Relaxed crystal structures

LiAsSe2 (R-3m), relaxed in r2SCAN+rVV10:
{"group": "R-3m", "cell": {"a": 3.825, "c": 19.149}, "sites": [["Li", "3a", 0, 0, 0], ["As", "3b", 0, 0, 0.5], ["Se", "6c", 0, 0, 0.2478]]}

RuAsSe (P21), relaxed in r2SCAN+rVV10:
{"group": "P2_1", "cell": {"a": 6.1, "b": 6.073, "c": 6.183, "beta": 113.08}, "sites": [["Ru", "2a", 0.275, 0.0012, 0.0413], ["Ru", "2a", 0.7243, 0, 0.457], ["As", "2a", 0.3444, 0.3603, 0.9268], ["As", "2a", 0.85, 0.3666, 0.3755], ["Se", "2a", 0.1541, 0.6195, 0.1202], ["Se", "2a", 0.6606, 0.6253, 0.5667]]}

RuAsSe (P-1), relaxed in r2SCAN+rVV10:
{"group": "P-1", "cell": {"a": 6.081, "b": 6.078, "c": 6.18, "alpha": 90.26, "beta": 112.64, "gamma": 89.58}, "sites": [["Ru", "2i", 0.2783, 0.0037, 0.2918], ["Ru", "2i", 0.2723, 0.5017, 0.7927], ["As", "2i", 0.3476, 0.3618, 0.1754], ["As", "2i", 0.1445, 0.868, 0.878], ["Se", "2i", 0.1601, 0.622, 0.3699], ["Se", "2i", 0.3351, 0.1268, 0.6834]]}

RuAsSe (Pc), relaxed in r2SCAN+rVV10:
{"group": "Pc", "cell": {"a": 6.087, "b": 6.091, "c": 6.169, "beta": 112.93}, "sites": [["Ru", "2a", 0.275, 0.7521, 0.292], ["Ru", "2a", 0.7242, 0.7508, 0.7084], ["As", "2a", 0.3443, 0.1105, 0.1778], ["As", "2a", 0.8493, 0.1169, 0.624], ["Se", "2a", 0.1538, 0.3709, 0.3683], ["Se", "2a", 0.6608, 0.3769, 0.8173]]}

RhAsSe (P213), relaxed in r2SCAN+D4:
{"group": "P2_13", "cell": {"a": 5.947}, "sites": [["Rh", "4a", 0.0048, 0.0048, 0.0048], ["As", "4a", 0.6182, 0.6182, 0.6182], ["Se", "4a", 0.3827, 0.3827, 0.3827]]}

RuAsSe (Pc), relaxed in vdW-DF-cx:
{"group": "Pc", "cell": {"a": 6.085, "b": 6.089, "c": 6.174, "beta": 113.23}, "sites": [["Ru", "2a", 0.275, 0.751, 0.292], ["Ru", "2a", 0.7248, 0.7509, 0.7066], ["As", "2a", 0.3451, 0.1092, 0.1775], ["As", "2a", 0.8507, 0.115, 0.621], ["Se", "2a", 0.1539, 0.3727, 0.369], ["Se", "2a", 0.6612, 0.378, 0.8151]]}
